Relaxed structures from a DFT study of interstitial H in amorphous In2O3

They can include metastable forms and reference structures, such as a clean host or a free molecule. Learned potentials proposed many of the starting structures, and made any amorphous part.

A periodic cell (HIn72O108, charge +1), relaxed in r2SCAN:
181
Lattice="13.5936 0 0 0 13.5936 0 0 0 13.5936" pbc="T T T"
In 10.797 8.914 0.2
O 3.45 11.523 0.225
O 3.668 2.837 0.279
O 0.108 12.397 0.316
In 11.662 12.998 0.36
In 7.298 10.128 0.528
O 8.331 11.831 0.465
O 12.814 4.666 0.599
O 1.151 6.714 0.701
In 5.7 7.267 0.699
O 4.009 8.55 0.738
O 12.083 1.507 0.918
O 9.677 0.359 0.976
In 7.986 4.766 0.967
O 11.881 7.192 1.071
O 5.619 0.55 1.25
In 4.701 4.399 1.26
In 10.989 5.346 1.536
O 13.512 9.683 1.477
In 2.298 9.855 1.54
O 2.535 0.184 1.645
In 0.461 0.962 1.618
In 1.114 4.742 1.651
O 7.021 8.508 1.791
In 4.365 12.461 1.876
In 10.205 2.126 1.958
O 1.349 2.791 2.013
O 6.253 5.642 2.032
O 8.263 2.935 2.108
O 9.19 6.241 2.097
O 10.271 9.517 2.127
O 3.076 5.25 2.233
O 5.983 10.987 2.167
In 13.567 7.659 2.289
In 9.177 12.253 2.274
In 3.257 1.977 2.446
O 11.292 12.224 2.44
In 6.694 1.697 2.701
O 5.048 2.943 2.885
O 11.133 3.78 2.892
In 8.901 8.11 2.939
In 12.109 10.286 2.926
O 3.149 11.008 3.005
O 1.839 8.414 3.154
O 7.911 0.074 3.343
O 0.51 5.861 3.368
In 5.698 9.192 3.435
O 13.495 0.768 3.55
O 8.402 10.962 3.75
In 2.808 6.609 3.786
O 4.809 13.217 3.849
O 4.692 7.411 3.853
In 6.578 12.093 4.003
O 10.512 1.298 4.076
In 6.35 6.064 4.065
O 12.691 8.496 4.06
In 11.974 13.185 4.242
O 7.285 7.987 4.346
O 2.74 2.186 4.453
O 13.114 11.294 4.492
In 11.321 3.107 4.806
O 9.883 8.557 4.841
In 3.553 11.816 4.908
In 0.975 9.134 4.973
O 5.421 10.538 5.006
O 8.186 5.563 5.074
In 8.879 0.461 5.228
In 0.949 1.482 5.208
O 5.632 4.581 5.325
O 2.622 5.028 5.31
In 0.515 5.134 5.307
O 7.373 1.981 5.432
O 13.266 3.257 5.496
In 9.382 10.532 5.534
O 10.344 12.442 5.523
In 4.032 3.312 5.551
O 2.03 13.188 5.62
O 1.815 7.384 5.957
In 11.577 8.088 5.952
O 2.139 10.517 6.015
O 7.201 12.659 6.013
O 12.825 0.186 6.136
In 7.479 3.972 6.115
In 8.423 7.393 6.133
In 0.475 11.926 6.276
O 12.796 6.271 6.448
O 10.321 3.76 6.472
O 13.181 9.256 6.687
O 7.895 9.527 6.729
O 4.595 1.683 6.845
In 6.407 0.786 6.951
In 6.217 10.924 7.001
O 4.383 12.131 6.981
In 3.096 5.973 7.196
O 10.256 6.988 7.198
O 9.192 0.646 7.319
O 1.547 1.815 7.252
O 10.548 10.081 7.286
In 3.056 0.26 7.377
In 11.232 13.193 7.437
O 3.949 4.165 7.54
In 11.386 5.233 7.69
In 0.524 7.662 7.719
O 7.356 6.744 7.817
In 3.156 10.453 7.959
O 12.961 11.862 8.045
In 9.63 2.611 8.169
O 7.66 3.567 8.156
O 5.081 9.662 8.232
O 11.485 1.582 8.318
In 13.447 2.185 8.274
O 4.075 7.028 8.618
In 8.91 9.728 8.591
O 13.031 4.176 8.682
O 1.533 6.11 8.717
In 12.194 10.023 8.68
O 7.524 11.418 8.709
O 2.218 12.236 8.657
O 1.762 9.124 8.772
In 5.917 7.824 8.91
O 6.7 0.762 9.001
In 4.237 2.884 9.031
O 12.517 7.98 9.033
O 10.106 4.501 9.196
In 8.498 13.223 9.233
O 3.575 0.969 9.268
In 8.15 5.449 9.28
O 10.562 12.611 9.36
H 2.007 2.326 9.759
In 0.471 12.439 9.871
O 13.437 0.832 9.989
O 9.229 1.52 10.036
In 2.57 7.636 9.965
O 7.472 8.972 9.964
O 2.294 3.185 10.118
O 10.428 9.599 10.061
In 0.528 4.96 10.29
In 7.272 2.308 10.392
O 6.541 6.447 10.441
In 11.322 1.034 10.457
In 3.597 12.988 10.502
In 11.281 7.63 10.615
In 6.729 10.84 10.692
O 12.806 10.98 10.738
O 5.349 3.229 10.764
O 9.471 6.628 10.823
O 4.745 11.358 10.851
O 8.049 4.16 11.051
O 12.143 5.715 11.236
In 10.64 11.382 11.21
O 8.44 12.031 11.171
O 3.839 8.246 11.434
O 1.876 12.155 11.396
O 11.462 2.814 11.532
In 10.202 4.515 11.452
O 1.362 6.669 11.458
In 7.885 7.742 11.695
In 6.067 4.968 11.874
O 7.063 1.036 12.082
O 10.728 13.376 12.073
O 3.622 0.755 12.173
O 0.848 4.035 12.177
In 2.374 2.587 12.252
O 12.297 8.421 12.319
O 6.19 9.652 12.449
In 4.013 10.055 12.433
In 13.492 10.369 12.803
In 8.596 13.469 12.781
In 13.194 6.489 12.887
In 12.858 2.878 13.019
In 2.774 7.26 13.035
O 8.897 8.994 13.013
O 0.864 1.37 13.067
In 5.366 1.686 13.109
O 7.221 6.358 13.139
O 1.791 9.458 13.078
O 4.431 5.857 13.18
O 11.379 10.919 13.189
In 2.051 13.083 13.23
O 6.316 3.647 13.564
O 9.87 4.399 13.585

A periodic cell (HIn72O108, charge +1), relaxed in HSE06:
181
Lattice="13.5936 0 0 0 13.5936 0 0 0 13.5936" pbc="T T T"
O 3.68 2.844 0.239
In 10.794 8.915 0.204
O 3.445 11.535 0.221
O 0.095 12.404 0.315
In 11.653 12.994 0.369
O 8.335 11.825 0.493
O 12.83 4.66 0.589
In 7.296 10.13 0.551
O 1.161 6.705 0.693
In 5.701 7.266 0.718
O 4.004 8.536 0.739
O 12.079 1.503 0.92
In 7.994 4.783 0.945
O 9.663 0.364 0.987
O 11.898 7.179 1.071
O 5.647 0.496 1.176
In 4.71 4.392 1.231
In 10.995 5.342 1.517
O 13.516 9.679 1.499
In 2.297 9.845 1.547
O 2.54 0.209 1.633
In 0.456 0.971 1.623
In 1.117 4.746 1.655
O 7.029 8.505 1.801
In 4.359 12.449 1.869
In 10.212 2.115 1.969
O 1.355 2.797 1.982
O 8.277 2.931 2.044
O 6.257 5.631 2.033
O 9.204 6.227 2.116
O 10.298 9.468 2.142
O 3.087 5.227 2.226
O 5.978 10.976 2.19
In 13.589 7.657 2.273
In 9.157 12.285 2.298
O 11.268 12.216 2.431
In 3.239 1.991 2.457
In 6.712 1.679 2.556
O 5.063 2.892 2.798
O 11.116 3.783 2.879
In 8.918 8.089 2.947
In 12.109 10.282 2.921
O 3.102 11.031 2.989
O 1.856 8.392 3.171
O 7.88 0.104 3.357
O 0.534 5.863 3.363
O 13.503 0.741 3.548
In 5.749 9.187 3.462
In 2.849 6.598 3.757
O 4.722 7.407 3.845
O 8.398 11.002 3.774
O 4.781 13.186 3.827
O 12.72 8.47 4.036
In 6.56 12.109 4.017
O 10.503 1.31 4.07
In 6.362 6.052 4.064
In 11.952 13.187 4.229
O 7.317 7.973 4.35
O 2.712 2.231 4.454
O 13.047 11.293 4.492
In 11.339 3.105 4.785
O 9.9 8.586 4.86
In 3.529 11.8 4.89
In 0.982 9.082 4.994
O 5.421 10.537 5.001
O 8.158 5.575 5.119
In 8.87 0.47 5.242
In 0.942 1.462 5.214
O 5.624 4.547 5.296
In 0.549 5.108 5.282
O 2.645 5.071 5.32
O 13.291 3.251 5.415
O 7.426 1.994 5.532
In 9.388 10.548 5.549
O 10.32 12.468 5.489
In 4.01 3.312 5.582
O 2.019 13.176 5.62
In 11.619 7.962 5.839
O 1.817 7.395 6.022
O 2.089 10.514 6.001
O 7.157 12.68 6.026
O 12.796 0.156 6.122
In 7.453 3.982 6.133
In 8.438 7.412 6.152
In 0.443 11.927 6.238
O 12.831 6.214 6.434
O 10.383 3.733 6.471
O 13.108 9.199 6.663
O 7.9 9.545 6.746
O 4.58 1.653 6.8
In 6.404 0.809 6.97
In 6.196 10.925 6.999
O 4.336 12.086 6.955
O 10.302 6.957 7.125
In 3.08 5.973 7.233
O 9.225 0.622 7.331
O 1.506 1.759 7.265
In 3.051 0.239 7.372
O 10.463 10.315 7.37
In 11.219 13.168 7.44
O 3.904 4.142 7.559
In 11.407 5.201 7.676
In 0.506 7.67 7.74
O 7.398 6.79 7.851
In 3.137 10.449 7.937
O 12.976 11.834 8.034
In 9.645 2.604 8.157
O 7.704 3.61 8.153
O 5.058 9.632 8.185
O 11.495 1.571 8.328
In 13.451 2.163 8.336
In 8.863 9.805 8.626
In 12.139 10.021 8.636
O 13.049 4.159 8.694
O 1.519 6.123 8.739
O 4.093 6.986 8.66
O 7.468 11.458 8.732
O 2.231 12.229 8.686
O 1.783 9.103 8.759
In 5.921 7.832 8.916
O 6.741 0.812 8.997
O 12.507 8.011 9.045
In 4.235 2.878 9.058
O 3.665 0.932 9.232
O 10.127 4.511 9.186
In 8.503 13.239 9.239
In 8.174 5.46 9.283
O 10.57 12.65 9.394
H 2.055 2.239 9.781
In 0.459 12.413 9.865
O 13.419 0.798 10.008
O 9.238 1.539 10.026
In 2.577 7.636 9.971
O 7.444 9.007 9.994
O 2.32 3.101 10.134
O 10.408 9.612 10.069
In 0.501 4.984 10.299
In 7.302 2.326 10.413
O 6.566 6.46 10.445
In 11.308 1.027 10.465
In 3.566 12.98 10.499
In 11.287 7.659 10.626
O 5.386 3.257 10.736
In 6.715 10.872 10.729
O 12.802 10.977 10.748
O 9.49 6.647 10.812
O 4.732 11.37 10.858
O 8.072 4.179 11.046
O 12.154 5.74 11.237
In 10.661 11.394 11.207
O 8.435 12.043 11.174
In 10.221 4.525 11.435
O 3.807 8.278 11.447
O 1.852 12.183 11.403
O 11.455 2.81 11.542
O 1.371 6.672 11.469
In 7.909 7.742 11.691
In 6.081 4.986 11.869
O 7.084 1.057 12.096
O 0.831 4.008 12.13
O 10.715 13.373 12.095
O 3.607 0.756 12.155
In 2.356 2.578 12.262
O 12.287 8.42 12.336
In 4.015 10.071 12.446
O 6.175 9.719 12.483
In 13.487 10.381 12.812
In 8.588 13.452 12.796
In 13.196 6.499 12.893
In 12.855 2.875 13.015
In 2.782 7.266 13.035
O 8.89 8.975 13.037
O 0.854 1.374 13.081
In 5.351 1.677 13.077
O 7.213 6.381 13.139
O 1.774 9.477 13.106
O 4.443 5.872 13.181
O 11.38 10.913 13.189
In 2.04 13.086 13.236
O 6.321 3.656 13.541
O 9.869 4.472 13.551

A periodic cell (HIn72O108, charge +1), relaxed in r2SCAN:
181
Lattice="13.5936 0 0 0 13.5936 0 0 0 13.5936" pbc="T T T"
O 9.852 4.398 0.002
O 3.648 2.818 0.225
In 10.738 8.908 0.217
O 3.478 11.532 0.227
O 0.111 12.411 0.33
O 8.307 11.827 0.446
In 11.624 12.987 0.371
In 7.212 10.151 0.527
O 12.743 4.71 0.667
O 1.151 6.739 0.718
In 5.69 7.247 0.734
O 3.996 8.485 0.838
O 12.056 1.476 0.948
O 9.626 0.371 0.965
In 7.961 4.743 0.969
O 5.672 0.508 1.119
O 11.845 7.217 1.129
In 4.688 4.375 1.226
O 13.488 9.682 1.494
O 2.542 0.2 1.588
In 0.434 0.832 1.593
In 1.098 4.749 1.611
In 10.937 5.368 1.574
In 2.391 9.84 1.551
O 1.228 2.755 1.745
O 7.011 8.513 1.797
In 4.386 12.49 1.853
In 10.161 2.112 1.991
O 6.23 5.603 2.049
O 8.212 2.913 2.104
O 9.135 6.242 2.116
O 10.247 9.528 2.139
O 3.06 5.151 2.248
O 5.975 10.986 2.18
In 13.574 7.667 2.305
In 9.139 12.256 2.263
In 3.129 2.053 2.376
O 11.258 12.218 2.425
In 6.637 1.644 2.63
O 4.986 2.887 2.866
O 11.056 3.785 2.911
In 8.882 8.124 2.942
In 12.084 10.272 2.938
O 3.143 11.059 3.003
O 1.863 8.415 3.159
O 7.905 0.09 3.362
O 0.552 5.87 3.363
O 13.485 0.74 3.538
In 5.707 9.174 3.452
In 2.828 6.589 3.742
O 8.396 10.946 3.744
O 4.848 13.235 3.802
O 4.708 7.383 3.857
In 6.593 12.091 4.015
O 10.498 1.306 4.099
In 6.362 6.024 4.083
O 12.721 8.496 4.079
In 11.938 13.18 4.225
O 2.521 2.358 4.337
O 7.292 7.95 4.36
O 13.078 11.291 4.478
In 11.302 3.127 4.82
O 9.902 8.542 4.835
In 3.575 11.857 4.89
In 1.024 9.108 4.987
O 5.438 10.538 5.004
O 8.172 5.508 5.128
In 0.875 1.481 5.243
In 8.876 0.467 5.28
In 0.54 5.125 5.292
O 2.648 5.067 5.308
In 3.985 3.285 5.449
O 13.262 3.28 5.428
O 5.591 4.584 5.378
In 9.402 10.526 5.522
O 10.338 12.432 5.526
O 7.41 1.976 5.566
O 2.013 13.19 5.591
In 11.609 8.082 5.943
O 1.877 7.42 6.014
O 2.163 10.533 6.006
O 7.236 12.67 6.032
O 12.825 0.133 6.106
In 8.456 7.363 6.13
In 7.418 3.959 6.213
In 0.468 11.9 6.234
O 4.499 1.477 6.341
O 12.85 6.288 6.447
O 10.422 3.777 6.546
O 13.211 9.261 6.698
O 7.923 9.504 6.717
In 6.266 0.761 6.929
O 4.428 12.131 6.95
In 6.269 10.922 6.993
In 3.152 5.937 7.2
O 10.293 6.994 7.203
In 3.058 0.29 7.319
O 9.423 0.694 7.335
O 1.505 1.755 7.281
O 10.567 10.058 7.269
O 3.862 4.034 7.535
In 11.314 13.251 7.46
In 11.454 5.276 7.734
In 0.571 7.67 7.735
O 7.408 6.729 7.835
In 3.234 10.455 7.908
O 13.068 11.831 8.094
In 9.787 2.63 8.221
O 7.745 3.566 8.233
O 5.129 9.63 8.184
O 11.769 1.62 8.523
O 4.132 6.988 8.633
In 8.931 9.696 8.58
In 12.185 9.996 8.642
In 0.202 2.403 8.671
O 1.603 6.147 8.744
O 7.597 11.409 8.692
O 2.372 12.263 8.689
O 13.078 4.32 8.771
O 1.792 9.216 8.815
O 6.801 0.741 8.909
In 5.964 7.818 8.903
O 12.541 7.961 9.037
O 3.95 0.996 9.073
H 13.092 0.197 9.178
In 8.566 13.231 9.191
In 3.813 3.023 9.256
O 10.172 4.521 9.253
In 8.2 5.452 9.316
O 10.64 12.629 9.376
In 0.718 11.976 9.926
O 13.524 0.441 10.013
O 9.248 1.549 10.037
In 2.619 7.668 9.953
O 7.5 8.971 9.974
O 1.871 3.139 10.104
O 10.455 9.601 10.052
In 7.214 2.347 10.256
In 0.598 5.03 10.409
In 3.704 13.083 10.393
O 6.562 6.456 10.454
In 11.274 1.054 10.555
In 11.309 7.63 10.632
In 6.79 10.855 10.694
O 4.826 11.432 10.72
O 5.251 3.265 10.782
O 12.847 10.848 10.813
O 9.491 6.633 10.853
O 8.033 4.143 11.059
In 10.66 11.379 11.213
O 8.484 12.058 11.151
O 12.154 5.729 11.292
O 3.839 8.327 11.437
O 2.148 11.966 11.419
In 10.227 4.506 11.486
O 1.376 6.751 11.475
O 11.573 2.833 11.568
In 7.886 7.729 11.709
In 6.057 4.973 11.873
O 7.027 1.052 11.97
O 3.574 0.793 12.069
O 10.71 13.366 12.098
In 2.276 2.59 12.221
In 3.926 10.217 12.269
O 0.881 4.152 12.395
O 12.263 8.41 12.371
O 6.12 9.748 12.432
In 8.524 13.485 12.776
O 0.799 1.29 12.938
In 13.458 10.301 12.923
In 5.342 1.71 13.02
In 13.169 6.497 12.95
In 2.784 7.319 13.046
O 8.846 9.014 13.019
O 1.802 9.469 13.116
In 12.885 2.899 13.153
O 4.42 5.87 13.174
O 7.21 6.353 13.156
O 11.355 10.915 13.205
In 2.071 13.076 13.176
O 6.303 3.64 13.555

A periodic cell (HIn72O108, charge +1), relaxed in HSE06:
181
Lattice="13.5936 0 0 0 13.5936 0 0 0 13.5936" pbc="T T T"
O 3.654 2.833 0.187
In 10.737 8.908 0.218
O 3.465 11.544 0.234
O 0.104 12.448 0.378
In 11.621 12.99 0.391
O 8.292 11.835 0.493
In 7.2 10.163 0.56
O 12.755 4.69 0.661
O 1.159 6.717 0.681
In 5.701 7.242 0.748
In 7.972 4.765 0.946
O 3.988 8.436 0.862
O 9.623 0.374 0.991
O 12.066 1.481 0.968
O 5.673 0.48 1.089
O 11.865 7.197 1.11
In 4.702 4.372 1.19
O 13.475 9.672 1.49
O 2.553 0.228 1.591
In 0.441 0.847 1.613
In 1.111 4.737 1.585
In 10.945 5.365 1.555
In 2.43 9.823 1.555
O 1.251 2.757 1.81
O 7.016 8.514 1.812
In 4.368 12.485 1.861
In 10.179 2.108 2.005
O 8.239 2.919 2.047
O 6.24 5.598 2.05
O 9.154 6.237 2.135
O 3.075 5.151 2.208
O 10.275 9.473 2.158
O 5.944 10.971 2.203
In 0.016 7.657 2.25
In 9.13 12.281 2.299
In 3.146 2.06 2.402
O 11.246 12.207 2.423
In 6.671 1.648 2.518
O 5.018 2.861 2.776
O 11.046 3.799 2.91
In 8.89 8.113 2.95
In 12.088 10.269 2.921
O 3.093 11.074 3.001
O 1.877 8.397 3.159
O 0.587 5.861 3.334
O 7.87 0.11 3.369
In 5.756 9.166 3.485
O 13.51 0.694 3.563
In 2.87 6.584 3.688
O 8.361 10.948 3.743
O 4.808 13.198 3.806
O 4.741 7.378 3.87
O 12.754 8.448 4.012
In 6.567 12.105 4.023
O 10.501 1.326 4.088
In 6.382 6.014 4.087
In 11.933 13.173 4.22
O 2.56 2.364 4.376
O 7.329 7.946 4.378
O 13.038 11.253 4.489
In 11.323 3.121 4.805
O 9.931 8.583 4.871
In 3.548 11.83 4.884
In 1.013 9.076 4.98
O 5.445 10.528 5.01
In 0.9 1.454 5.242
In 0.597 5.054 5.228
O 8.166 5.536 5.165
In 8.872 0.483 5.275
O 5.62 4.536 5.349
O 2.685 5.115 5.298
O 13.289 3.239 5.363
O 10.269 12.452 5.367
In 3.987 3.291 5.52
In 9.393 10.544 5.516
O 7.465 1.989 5.636
O 2.002 13.174 5.606
In 11.671 7.842 5.737
O 2.1 10.517 5.999
O 7.189 12.683 6.036
O 1.865 7.448 6.057
O 12.744 0.038 6.15
In 7.437 3.971 6.222
In 8.477 7.386 6.163
In 0.447 11.902 6.223
O 4.513 1.482 6.403
O 12.889 6.171 6.394
O 10.467 3.741 6.541
O 13.069 9.148 6.641
O 7.975 9.526 6.772
O 4.368 12.084 6.928
In 6.299 0.793 6.952
In 6.242 10.934 6.996
O 10.363 6.964 7.12
In 3.134 5.97 7.214
In 3.058 0.266 7.328
O 9.433 0.615 7.347
O 1.478 1.716 7.278
O 10.454 10.654 7.402
In 11.211 12.999 7.438
O 3.817 4.057 7.55
In 11.481 5.228 7.731
In 0.548 7.66 7.732
O 7.448 6.766 7.866
In 3.208 10.439 7.894
O 5.111 9.607 8.141
O 13.093 11.716 8.104
In 9.815 2.59 8.203
O 7.79 3.588 8.219
In 12.111 9.928 8.507
O 11.759 1.625 8.553
In 8.885 9.867 8.643
In 0.175 2.369 8.663
O 1.597 6.16 8.741
O 4.151 6.978 8.651
O 7.5 11.482 8.729
O 2.363 12.236 8.706
O 13.106 4.302 8.776
O 1.793 9.178 8.781
O 6.809 0.793 8.925
In 5.978 7.834 8.91
O 12.528 7.961 9.031
O 3.91 0.987 9.085
H 13.017 0.212 9.171
O 10.186 4.52 9.238
In 8.55 13.26 9.235
In 3.82 3.01 9.253
In 8.221 5.451 9.312
O 10.649 12.704 9.465
In 2.624 7.667 9.946
In 0.688 11.969 9.923
O 13.517 0.42 9.973
O 9.237 1.573 10.031
O 7.481 9.026 10.011
O 10.473 9.621 10.014
O 1.894 3.134 10.106
In 7.233 2.37 10.286
In 0.626 5.014 10.401
In 3.659 13.081 10.401
O 6.591 6.479 10.455
In 11.247 1.054 10.556
In 11.325 7.647 10.638
O 5.278 3.299 10.738
O 4.797 11.447 10.719
O 9.516 6.652 10.831
In 6.76 10.893 10.753
O 12.869 10.893 10.92
O 8.048 4.168 11.051
In 10.726 11.395 11.218
O 8.482 12.056 11.164
O 12.17 5.739 11.277
O 3.802 8.37 11.439
O 2.114 11.998 11.433
In 10.247 4.518 11.464
O 1.408 6.728 11.464
O 11.541 2.819 11.595
In 7.923 7.726 11.699
In 6.067 4.993 11.86
O 7.053 1.068 12
O 3.572 0.795 12.067
O 10.704 13.377 12.133
In 2.274 2.586 12.211
In 3.902 10.252 12.265
O 0.867 4.129 12.376
O 12.252 8.403 12.377
O 6.079 9.836 12.485
In 8.533 13.466 12.798
In 13.168 6.482 12.935
In 13.461 10.317 12.949
O 0.808 1.31 12.966
In 5.334 1.7 13.011
In 2.799 7.322 13.032
O 8.836 8.998 13.041
In 12.878 2.888 13.141
O 4.444 5.884 13.158
O 7.208 6.375 13.152
O 1.802 9.479 13.15
O 11.346 10.913 13.228
In 2.059 13.089 13.193
O 6.312 3.651 13.528
O 9.85 4.478 13.561

A periodic cell (HIn72O108, charge -1), relaxed in r2SCAN:
181
Lattice="13.5936 0 0 0 13.5936 0 0 0 13.5936" pbc="T T T"
O 3.65 2.884 0.233
In 10.809 8.927 0.19
O 3.436 11.53 0.268
In 11.571 12.969 0.313
O 0.089 12.457 0.36
In 5.773 7.446 0.575
In 7.202 10.412 0.574
O 12.711 4.702 0.653
O 1.126 6.739 0.705
O 3.939 8.543 0.828
O 9.491 0.102 0.853
O 11.94 1.442 0.91
In 7.939 4.76 0.996
O 11.847 7.219 1.099
In 4.708 4.46 1.222
O 5.598 0.614 1.259
O 13.548 9.697 1.479
O 2.537 0.24 1.614
In 0.387 0.856 1.584
In 1.076 4.754 1.585
In 10.905 5.364 1.558
In 2.345 9.905 1.579
O 1.183 2.776 1.821
O 7.03 8.629 1.824
In 10.038 1.968 1.931
In 4.353 12.556 1.896
O 6.233 5.711 2.013
O 8.143 2.842 2.08
O 9.135 6.286 2.144
O 10.309 9.551 2.128
In 9.136 11.854 2.117
O 3.037 5.201 2.221
O 5.876 11.018 2.234
In 3.129 2.119 2.34
In 13.567 7.675 2.295
O 11.25 12.191 2.427
O 10.947 3.714 2.813
In 6.587 1.622 2.874
O 4.96 2.974 2.914
In 12.156 10.296 2.931
In 8.861 8.196 2.954
O 3.082 11.155 3.051
O 1.855 8.448 3.161
O 0.524 5.879 3.336
O 7.968 13.555 3.289
O 13.486 0.707 3.526
In 5.713 9.168 3.494
In 2.817 6.626 3.738
O 8.377 10.784 3.83
O 4.692 7.405 3.926
O 4.952 13.288 3.894
O 10.495 1.275 4.03
In 6.65 12.034 4.009
In 6.363 6.046 4.061
O 12.723 8.506 4.071
In 11.936 13.157 4.206
O 2.51 2.362 4.322
O 7.287 7.951 4.414
O 13.199 11.266 4.474
In 11.268 3.123 4.724
O 9.888 8.521 4.857
In 3.624 11.899 4.937
In 1.037 9.179 4.983
O 8.137 5.474 5.138
O 5.425 10.552 5.051
In 8.879 0.421 5.169
In 0.873 1.486 5.232
In 0.531 5.074 5.239
O 7.251 1.9 5.288
O 13.235 3.256 5.309
O 2.62 5.098 5.287
In 3.942 3.34 5.415
O 5.549 4.627 5.361
O 10.384 12.41 5.538
In 9.418 10.512 5.601
O 2.061 13.227 5.61
In 11.614 8.068 5.936
O 1.943 7.488 5.99
O 12.851 0.147 6.061
In 7.341 3.865 6.12
In 8.472 7.341 6.146
O 2.215 10.573 6.061
O 7.346 12.609 6.058
In 0.514 11.951 6.244
O 12.901 6.267 6.415
O 4.404 1.646 6.502
O 10.471 3.809 6.471
In 6.082 0.602 6.711
O 13.237 9.238 6.68
O 7.927 9.589 6.861
O 4.594 12.376 6.94
O 10.325 6.92 7.149
In 6.267 10.948 7.055
O 9.438 0.804 7.157
In 3.187 5.997 7.169
O 1.446 1.76 7.304
O 10.588 9.982 7.29
In 3.015 0.329 7.398
O 3.849 4.101 7.522
In 11.37 13.313 7.455
In 11.515 5.25 7.718
In 0.597 7.612 7.69
O 7.412 6.838 7.862
In 3.147 10.415 8.005
O 13.031 11.856 8.05
In 9.782 2.71 8.147
O 7.761 3.63 8.136
O 5.064 9.69 8.17
O 11.664 1.66 8.437
O 4.14 7.067 8.61
In 12.284 9.949 8.59
O 6.745 0.874 8.675
O 1.634 6.111 8.727
In 8.944 9.864 8.715
O 2.324 12.25 8.656
In 0.136 2.255 8.772
O 13.096 4.24 8.769
O 1.738 9.13 8.815
In 8.512 13.385 8.827
In 5.96 7.905 8.945
O 7.531 11.54 8.924
O 12.564 7.884 8.985
O 3.841 0.961 9.209
In 3.822 3.013 9.199
O 10.171 4.569 9.219
O 10.464 12.564 9.227
In 8.204 5.514 9.277
O 9.199 1.534 9.906
In 0.565 12.397 9.869
In 2.603 7.628 9.967
O 7.434 9.092 10.043
O 10.579 9.575 10.005
O 1.934 3.161 10.141
O 13.39 0.696 10.189
In 7.181 2.382 10.153
In 0.62 4.982 10.378
O 6.567 6.507 10.449
In 11.264 1.098 10.496
In 3.694 13.006 10.506
In 11.323 7.617 10.593
O 5.274 3.337 10.687
O 12.956 10.906 10.717
O 9.468 6.691 10.841
O 4.669 11.221 10.777
In 6.718 10.927 10.938
O 8.03 4.167 10.98
In 10.921 11.425 11.071
O 12.13 5.72 11.27
O 1.962 12.16 11.391
In 10.177 4.55 11.473
O 1.364 6.702 11.475
O 3.825 8.246 11.454
O 8.855 11.313 11.503
O 11.46 2.855 11.585
In 7.862 7.802 11.737
In 6.088 4.995 11.847
O 7.051 1.141 11.888
O 10.642 13.363 11.992
H 8.918 10.505 12.126
O 3.624 0.786 12.153
In 2.291 2.594 12.219
O 12.316 8.42 12.326
O 0.844 4.138 12.393
In 4.003 10.048 12.471
O 6.14 9.277 12.68
In 8.377 13.341 12.685
In 13.532 10.335 12.849
O 6.752 12.014 12.805
In 13.16 6.477 12.916
O 0.801 1.351 13.028
O 8.931 9.161 12.955
In 5.397 1.706 13.081
In 12.829 2.894 13.117
O 7.278 6.351 13.14
In 2.772 7.271 13.065
O 1.819 9.476 13.093
O 4.471 5.933 13.178
O 11.45 10.923 13.154
In 2.059 13.105 13.213
O 6.297 3.674 13.534
O 9.798 4.451 13.577
